Relaxed structures: P6/mmm ZrB2(0001) on F-43m ZnSe(111)A

7 cells of ZrB2(0001) on 4 of ZnSe(111)A, with [1-540] along [10-1]; the film is strained by −4.7% and −4.7% in the plane and +3.3% along its normal. The learned potential PET-MAD placed the film on the substrate, for up to three pairs of terminations. DFT then relaxed up to 6 Å on each side of the interface, with the rest of the substrate held and the rest of the film rigid, and the same atoms of each slab alone.

The interface (56 B, 28 Se, 28 Zn and 28 Zr atoms), relaxed in r2SCAN+rVV10:
140
Lattice="7.9828 0 0 -3.9914 6.9133 0 0 0 50.4" pbc="T T F"
Zn 5.972 1.14 7.612
Se -1.987 5.759 8.278
Se -0.062 2.266 8.377
Se 4.044 2.282 8.405
Se 2.007 5.814 8.41
Zn 1.977 3.442 9.143
Zn -1.993 3.614 9.327
Zn -3.844 6.835 9.328
Zn -0.131 6.833 9.331
Se 1.993 3.455 11.622
Se -1.996 3.461 11.752
Se -3.987 6.91 11.754
Se -0.004 6.912 11.757
Zn 1.996 1.152 12.526
Zn 5.987 1.152 12.526
Zn 0 4.609 12.526
Zn 3.991 4.609 12.526
Se 1.996 1.152 14.97
Se 5.987 1.152 14.97
Se 0 4.609 14.97
Se 3.991 4.609 14.97
Zn 0 2.304 15.785
Zn 3.991 2.304 15.785
Zn -1.996 5.761 15.785
Zn 1.996 5.761 15.785
Se 0 2.304 18.229
Se 3.991 2.304 18.229
Se -1.996 5.761 18.229
Se 1.996 5.761 18.229
Zn 0 0 19.044
Zn 3.991 0 19.044
Zn -1.996 3.457 19.044
Zn 1.996 3.457 19.044
Se 0 0 21.488
Se 3.991 0 21.488
Se -1.996 3.457 21.488
Se 1.996 3.457 21.488
Zn 1.996 1.152 22.303
Zn 5.987 1.152 22.303
Zn 0 4.609 22.303
Zn 3.991 4.609 22.303
Se 5.875 1.069 24.707
Se 2.025 1.238 24.738
Se 4.049 4.647 24.679
Se -0.007 4.584 24.972
Zn -0.104 2.153 25.453
Zn -2.038 5.877 25.544
Zn 2.108 5.725 25.645
Zn 4.03 2.401 25.772
Se -0.42 1.751 27.92
Zn 2.673 2.135 27.891
Zn 5.059 3.076 27.919
Zn -0.002 4.444 28.005
Se -2.287 5.966 28.029
Se 2.648 4.897 28.067
Se 4.624 0.301 28.184
Zr 4.02 6.521 30.118
Zr 2.897 0.572 30.222
Zr 5.754 1.595 30.242
Zr 0.638 2.581 30.213
Zr 3.45 3.555 30.288
Zr -1.69 4.552 30.257
Zr 1.172 5.543 30.276
B 4.603 0.27 32.018
B 1.177 0.924 31.983
B -0.521 1.258 31.992
B 4.035 1.909 32.013
B 2.322 2.235 32.009
B -1.092 2.902 32.005
B 5.173 3.231 32.019
B 1.751 3.887 32.019
B 0.041 4.214 32.02
B 4.597 4.883 32.006
B 2.894 5.212 32.011
B -0.535 5.862 32.012
B -2.251 6.194 31.998
B 2.333 6.856 32
Zr 2.89 0.595 33.828
Zr 5.748 1.583 33.829
Zr 0.613 2.569 33.835
Zr 3.465 3.559 33.833
Zr -1.67 4.549 33.831
Zr 1.184 5.538 33.827
Zr 4.034 6.522 33.832
B 4.605 0.267 35.64
B 1.184 0.925 35.64
B -0.527 1.255 35.64
B 4.035 1.913 35.64
B 2.324 2.242 35.64
B -1.097 2.901 35.64
B 5.175 3.23 35.64
B 1.754 3.888 35.64
B 0.043 4.218 35.64
B 4.605 4.876 35.64
B 2.894 5.205 35.64
B -0.527 5.864 35.64
B -2.238 6.193 35.64
B 2.324 6.851 35.64
Zr 2.894 0.596 37.473
Zr 5.745 1.584 37.473
Zr 0.613 2.571 37.473
Zr 3.464 3.559 37.473
Zr -1.667 4.547 37.473
Zr 1.184 5.534 37.473
Zr 4.035 6.522 37.473
B 4.604 0.265 39.294
B 1.183 0.923 39.294
B -0.528 1.253 39.294
B 4.034 1.911 39.294
B 2.323 2.241 39.294
B -1.098 2.899 39.294
B 5.174 3.228 39.294
B 1.753 3.886 39.294
B 0.042 4.216 39.294
B 4.604 4.874 39.294
B 2.893 5.204 39.294
B -0.527 5.862 39.294
B -2.238 6.191 39.294
B 2.324 6.849 39.294
Zr 2.893 0.595 41.133
Zr 5.744 1.583 41.133
Zr 0.613 2.57 41.133
Zr 3.464 3.558 41.133
Zr -1.668 4.545 41.133
Zr 1.183 5.533 41.133
Zr 4.034 6.521 41.133
B 4.604 0.265 42.873
B 1.182 0.921 42.873
B -0.527 1.252 42.873
B 4.033 1.908 42.873
B 2.324 2.24 42.873
B -1.099 2.896 42.873
B 5.175 3.227 42.873
B 1.752 3.884 42.873
B 0.043 4.215 42.873
B 4.604 4.871 42.873
B 2.894 5.203 42.873
B -0.528 5.859 42.873
B -2.238 6.19 42.873
B 2.323 6.847 42.873

The strained slab of P6/mmm ZrB2(0001) alone (56 B and 28 Zr atoms), relaxed in r2SCAN+rVV10:
84
Lattice="7.9828 0 0 -3.9914 6.9133 0 0 0 25.92" pbc="T T F"
Zr 2.883 0.597 6.655
Zr 5.734 1.585 6.655
Zr 0.602 2.573 6.655
Zr 3.453 3.56 6.655
Zr -1.679 4.548 6.655
Zr 1.172 5.535 6.655
Zr 4.023 6.523 6.655
B 4.591 0.27 8.402
B 1.174 0.925 8.402
B -0.541 1.257 8.402
B 4.025 1.913 8.402
B 2.31 2.245 8.402
B -1.106 2.901 8.402
B 5.161 3.232 8.402
B 1.745 3.888 8.402
B 0.029 4.22 8.402
B 4.596 4.876 8.402
B 2.88 5.208 8.402
B -0.536 5.864 8.402
B -2.252 6.195 8.402
B 2.315 6.851 8.402
Zr 2.883 0.598 10.226
Zr 5.734 1.585 10.226
Zr 0.602 2.573 10.226
Zr 3.453 3.561 10.226
Zr -1.679 4.548 10.226
Zr 1.172 5.536 10.226
Zr 4.023 6.523 10.226
B 4.594 0.269 12.041
B 1.172 0.927 12.041
B -0.538 1.256 12.041
B 4.023 1.915 12.041
B 2.313 2.244 12.041
B -1.108 2.902 12.041
B 5.164 3.232 12.041
B 1.743 3.89 12.041
B 0.032 4.219 12.041
B 4.594 4.878 12.041
B 2.883 5.207 12.041
B -0.538 5.865 12.041
B -2.249 6.194 12.041
B 2.313 6.853 12.041
Zr 2.883 0.598 13.873
Zr 5.734 1.585 13.873
Zr 0.602 2.573 13.873
Zr 3.453 3.561 13.873
Zr -1.679 4.548 13.873
Zr 1.172 5.536 13.873
Zr 4.023 6.524 13.873
B 4.593 0.267 15.695
B 1.172 0.925 15.695
B -0.539 1.255 15.695
B 4.023 1.913 15.695
B 2.312 2.242 15.695
B -1.109 2.9 15.695
B 5.163 3.23 15.695
B 1.742 3.888 15.695
B 0.031 4.218 15.695
B 4.593 4.876 15.695
B 2.882 5.205 15.695
B -0.539 5.863 15.695
B -2.25 6.193 15.695
B 2.312 6.851 15.695
Zr 2.882 0.597 17.534
Zr 5.733 1.584 17.534
Zr 0.601 2.572 17.534
Zr 3.452 3.559 17.534
Zr -1.679 4.547 17.534
Zr 1.172 5.535 17.534
Zr 4.022 6.522 17.534
B 4.593 0.266 19.274
B 1.171 0.922 19.274
B -0.539 1.254 19.274
B 4.022 1.91 19.274
B 2.312 2.241 19.274
B -1.11 2.898 19.274
B 5.163 3.229 19.274
B 1.741 3.885 19.274
B 0.031 4.217 19.274
B 4.592 4.873 19.274
B 2.883 5.204 19.274
B -0.54 5.861 19.274
B -2.249 6.192 19.274
B 2.312 6.848 19.274

The interface (56 B, 28 Se, 28 Zn and 28 Zr atoms), relaxed in r2SCAN+rVV10:
140
Lattice="7.9828 0 0 -3.9914 6.9133 0 0 0 50.4" pbc="T T F"
Se 3.997 2.266 7.085
Se -1.95 5.787 7.092
Se 1.966 5.786 7.087
Zn 4 0.006 8.065
Zn 2.423 3.704 8.114
Zn 5.571 3.703 8.115
Zn 3.998 6.431 8.114
Se 0.004 0.018 10.488
Se 3.994 0.002 10.515
Se 1.983 3.449 10.487
Se -1.98 3.45 10.491
Zn 2.017 1.144 11.311
Zn 5.972 1.144 11.31
Zn 0.002 4.631 11.311
Zn 3.991 4.611 11.32
Se 1.996 1.152 13.757
Se 5.987 1.152 13.757
Se 0 4.609 13.757
Se 3.991 4.609 13.757
Zn 0 2.304 14.572
Zn 3.991 2.304 14.572
Zn -1.996 5.761 14.572
Zn 1.996 5.761 14.572
Se 0 2.304 17.016
Se 3.991 2.304 17.016
Se -1.996 5.761 17.016
Se 1.996 5.761 17.016
Zn 0 0 17.831
Zn 3.991 0 17.831
Zn -1.996 3.457 17.831
Zn 1.996 3.457 17.831
Se 0 0 20.275
Se 3.991 0 20.275
Se -1.996 3.457 20.275
Se 1.996 3.457 20.275
Zn 1.996 1.152 21.09
Zn 5.987 1.152 21.09
Zn 0 4.609 21.09
Zn 3.991 4.609 21.09
Se 1.996 1.152 23.534
Se 5.987 1.152 23.534
Se 0 4.609 23.534
Se 3.991 4.609 23.534
Zn -0.028 2.301 24.293
Zn 4.019 2.298 24.29
Zn 2.001 5.78 24.359
Zn -1.988 5.756 24.462
Se -0.275 2.284 26.695
Se 4.182 2.349 26.692
Zn 1.923 3.35 26.808
Se 2.027 5.745 26.842
Se -1.921 5.91 26.958
Zn 4.195 0.099 28.03
Zn -1.997 3.676 28.009
Zn 3.964 6.854 28.031
Se 1.952 1.98 28.881
Zr -0.706 5.512 30.606
Zr 2.133 6.499 30.616
Zr 3.869 1.534 30.717
Zr -1.251 2.53 30.683
Zr 4.433 4.505 30.654
Zr 0.976 0.536 30.779
Zr 1.561 3.576 30.798
B -1.851 4.181 32.449
B 2.719 0.229 32.462
B 7.272 0.884 32.473
B 5.575 1.22 32.458
B 2.153 1.885 32.481
B 0.431 2.213 32.483
B 5.002 2.869 32.456
B 3.293 3.209 32.469
B -0.153 3.869 32.469
B 2.712 4.863 32.474
B 0.988 5.199 32.469
B -2.412 5.814 32.46
B 3.846 6.148 32.466
B 0.433 6.825 32.456
Zr 1.004 0.564 34.287
Zr 3.857 1.552 34.287
Zr -1.281 2.543 34.293
Zr 1.574 3.534 34.287
Zr 4.427 4.519 34.291
Zr -0.71 5.505 34.298
Zr 2.142 6.492 34.296
B 2.713 0.238 36.103
B 7.275 0.896 36.103
B 5.564 1.225 36.103
B 2.143 1.884 36.103
B 0.433 2.213 36.103
B 4.994 2.871 36.103
B 3.284 3.201 36.103
B -0.138 3.859 36.103
B -1.848 4.188 36.103
B 2.713 4.847 36.103
B 1.003 5.176 36.103
B -2.418 5.834 36.103
B 3.854 6.163 36.103
B 0.433 6.822 36.103
Zr 1.003 0.567 37.936
Zr 3.854 1.555 37.936
Zr -1.278 2.542 37.936
Zr 1.573 3.53 37.936
Zr 4.424 4.517 37.936
Zr -0.708 5.505 37.936
Zr 2.143 6.493 37.936
B 2.713 0.236 39.757
B 7.275 0.894 39.757
B 5.564 1.224 39.757
B 2.143 1.882 39.757
B 0.432 2.211 39.757
B 4.994 2.869 39.757
B 3.283 3.199 39.757
B -0.138 3.857 39.757
B -1.849 4.186 39.757
B 2.713 4.845 39.757
B 1.002 5.174 39.757
B -2.419 5.832 39.757
B 3.853 6.162 39.757
B 0.432 6.82 39.757
Zr 1.002 0.566 41.596
Zr 3.853 1.553 41.596
Zr -1.279 2.541 41.596
Zr 1.572 3.528 41.596
Zr 4.423 4.516 41.596
Zr -0.709 5.504 41.596
Zr 2.142 6.491 41.596
B 2.713 0.235 43.337
B 7.274 0.891 43.336
B 5.564 1.223 43.337
B 2.142 1.879 43.336
B 0.432 2.21 43.337
B 4.993 2.867 43.336
B 3.283 3.198 43.337
B -0.139 3.854 43.336
B -1.849 4.186 43.337
B 2.712 4.842 43.336
B 1.002 5.173 43.337
B -2.42 5.83 43.336
B 3.853 6.161 43.337
B 0.431 6.817 43.336

The interface (56 B, 28 Se, 28 Zn and 28 Zr atoms), relaxed in r2SCAN+rVV10:
140
Lattice="7.9828 0 0 -3.9914 6.9133 0 0 0 50.4" pbc="T T F"
Se 3.997 2.266 7.404
Se -1.95 5.787 7.411
Se 1.966 5.786 7.406
Zn 4 0.006 8.384
Zn 2.423 3.704 8.432
Zn 5.571 3.703 8.433
Zn 3.998 6.431 8.432
Se 0.004 0.018 10.807
Se 3.994 0.002 10.833
Se 1.983 3.449 10.806
Se -1.98 3.45 10.81
Zn 2.017 1.144 11.63
Zn 5.972 1.144 11.629
Zn 0.002 4.631 11.629
Zn 3.991 4.611 11.639
Se 1.996 1.152 14.076
Se 5.987 1.152 14.076
Se 0 4.609 14.076
Se 3.991 4.609 14.076
Zn 0 2.304 14.891
Zn 3.991 2.304 14.891
Zn -1.996 5.761 14.891
Zn 1.996 5.761 14.891
Se 0 2.304 17.335
Se 3.991 2.304 17.335
Se -1.996 5.761 17.335
Se 1.996 5.761 17.335
Zn 0 0 18.15
Zn 3.991 0 18.15
Zn -1.996 3.457 18.15
Zn 1.996 3.457 18.15
Se 0 0 20.594
Se 3.991 0 20.594
Se -1.996 3.457 20.594
Se 1.996 3.457 20.594
Zn 1.996 1.152 21.409
Zn 5.987 1.152 21.409
Zn 0 4.609 21.409
Zn 3.991 4.609 21.409
Se 1.996 1.152 23.853
Se 5.987 1.152 23.853
Se 0 4.609 23.853
Se 3.991 4.609 23.853
Zn 0.006 2.275 24.573
Zn 2.009 5.754 24.644
Zn -2.008 5.747 24.659
Zn 3.993 2.321 24.754
Se 0.042 2.898 27.011
Se 1.913 5.892 27.038
Se -1.901 5.888 27.054
Se 4.018 2.429 27.189
Zn 4.023 0.108 28.296
Zn -2.037 3.709 28.276
Zn 2.084 3.67 28.267
Zn 3.975 5.597 28.285
Se 0.035 1.16 28.626
B 1.112 1.438 30.344
B 5.053 3.729 30.348
B 1.641 4.386 30.34
B -0.633 6.357 30.347
B 6.168 0.413 30.426
B 4.493 0.758 30.361
B -0.673 1.788 30.392
B 3.927 2.424 30.409
B 2.24 2.774 30.359
B -1.224 3.442 30.366
B -0.078 4.722 30.358
B 4.489 5.374 30.379
B 2.78 5.698 30.379
B -2.337 6.663 30.449
Zr -0.069 0.126 32.147
Zr 2.794 1.097 32.124
Zr 5.633 2.08 32.127
Zr 0.505 3.085 32.142
Zr 3.349 4.062 32.164
Zr -1.786 5.043 32.155
Zr 1.067 6.017 32.154
B 6.204 0.438 33.971
B 4.494 0.769 33.962
B 1.072 1.428 33.965
B -0.642 1.76 33.967
B 3.923 2.412 33.971
B 2.211 2.741 33.965
B -1.208 3.402 33.964
B 5.062 3.73 33.968
B 1.645 4.388 33.97
B -0.07 4.721 33.971
B 4.496 5.378 33.967
B 2.782 5.706 33.971
B -0.64 6.368 33.965
B -2.351 6.697 33.972
Zr 7.914 0.11 35.778
Zr 2.782 1.098 35.778
Zr 5.633 2.086 35.778
Zr 0.502 3.073 35.778
Zr 3.353 4.061 35.778
Zr -1.779 5.049 35.778
Zr 1.072 6.036 35.778
B 6.204 0.44 37.61
B 4.493 0.769 37.61
B 1.072 1.427 37.61
B -0.639 1.756 37.61
B 3.923 2.415 37.61
B 2.212 2.744 37.61
B -1.209 3.403 37.61
B 5.063 3.732 37.61
B 1.642 4.39 37.61
B -0.069 4.719 37.61
B 4.493 5.378 37.61
B 2.782 5.707 37.61
B -0.639 6.365 37.61
B -2.349 6.695 37.61
Zr 7.913 0.11 39.428
Zr 2.781 1.097 39.428
Zr 5.632 2.085 39.428
Zr 0.5 3.073 39.428
Zr 3.351 4.06 39.428
Zr -1.781 5.048 39.428
Zr 1.07 6.035 39.428
B 6.201 0.437 41.257
B 4.491 0.767 41.258
B 1.07 1.425 41.257
B -0.641 1.754 41.258
B 3.921 2.413 41.257
B 2.21 2.742 41.258
B -1.211 3.4 41.257
B 5.061 3.729 41.258
B 1.64 4.388 41.257
B -0.071 4.717 41.258
B 4.491 5.375 41.257
B 2.78 5.705 41.258
B -0.641 6.363 41.257
B -2.352 6.692 41.258
Zr 7.911 0.11 43.006
Zr 2.779 1.098 43.006
Zr 5.63 2.085 43.006
Zr 0.499 3.073 43.006
Zr 3.35 4.061 43.006
Zr -1.782 5.048 43.006
Zr 1.069 6.036 43.006

The strained slab of P6/mmm ZrB2(0001) alone (56 B and 28 Zr atoms), relaxed in r2SCAN+rVV10:
84
Lattice="7.9828 0 0 -3.9914 6.9133 0 0 0 25.92" pbc="T T F"
B 6.223 0.445 6.68
B 4.492 0.762 6.68
B 1.091 1.433 6.68
B -0.64 1.75 6.68
B 3.942 2.421 6.68
B 2.211 2.737 6.68
B -1.189 3.409 6.68
B 5.062 3.725 6.68
B 1.662 4.395 6.68
B -0.069 4.713 6.68
B 4.512 5.383 6.68
B 2.781 5.7 6.68
B -0.619 6.371 6.68
B -2.351 6.688 6.68
Zr -0.059 0.11 8.401
Zr 2.792 1.098 8.401
Zr 5.643 2.085 8.401
Zr 0.511 3.073 8.401
Zr 3.362 4.061 8.401
Zr -1.77 5.048 8.401
Zr 1.081 6.036 8.401
B 6.214 0.439 10.233
B 4.501 0.769 10.233
B 1.082 1.427 10.233
B -0.631 1.756 10.233
B 3.933 2.414 10.233
B 2.22 2.744 10.233
B -1.198 3.402 10.233
B 5.071 3.732 10.233
B 1.653 4.389 10.233
B -0.061 4.719 10.233
B 4.504 5.377 10.233
B 2.79 5.707 10.233
B -0.628 6.365 10.233
B -2.341 6.694 10.233
Zr -0.059 0.11 12.047
Zr 2.792 1.098 12.047
Zr 5.643 2.085 12.047
Zr 0.511 3.073 12.047
Zr 3.362 4.061 12.047
Zr -1.77 5.048 12.047
Zr 1.081 6.036 12.047
B 6.213 0.439 13.88
B 4.502 0.768 13.88
B 1.081 1.427 13.88
B -0.63 1.756 13.88
B 3.932 2.414 13.88
B 2.221 2.744 13.88
B -1.2 3.402 13.88
B 5.072 3.731 13.88
B 1.651 4.39 13.88
B -0.059 4.719 13.88
B 4.502 5.377 13.88
B 2.792 5.707 13.88
B -0.629 6.365 13.88
B -2.34 6.694 13.88
Zr -0.061 0.109 15.697
Zr 2.79 1.097 15.697
Zr 5.641 2.085 15.697
Zr 0.509 3.072 15.697
Zr 3.36 4.06 15.697
Zr -1.771 5.048 15.697
Zr 1.079 6.035 15.697
B 6.211 0.437 17.527
B 4.5 0.766 17.527
B 1.079 1.425 17.527
B -0.632 1.754 17.527
B 3.93 2.412 17.527
B 2.219 2.741 17.527
B -1.202 3.4 17.527
B 5.07 3.729 17.527
B 1.649 4.388 17.527
B -0.061 4.717 17.527
B 4.5 5.375 17.527
B 2.789 5.704 17.527
B -0.632 6.363 17.527
B -2.342 6.692 17.527
Zr -0.062 0.11 19.275
Zr 2.789 1.097 19.275
Zr 5.64 2.085 19.275
Zr 0.508 3.072 19.275
Zr 3.359 4.06 19.275
Zr -1.773 5.048 19.275
Zr 1.078 6.035 19.275
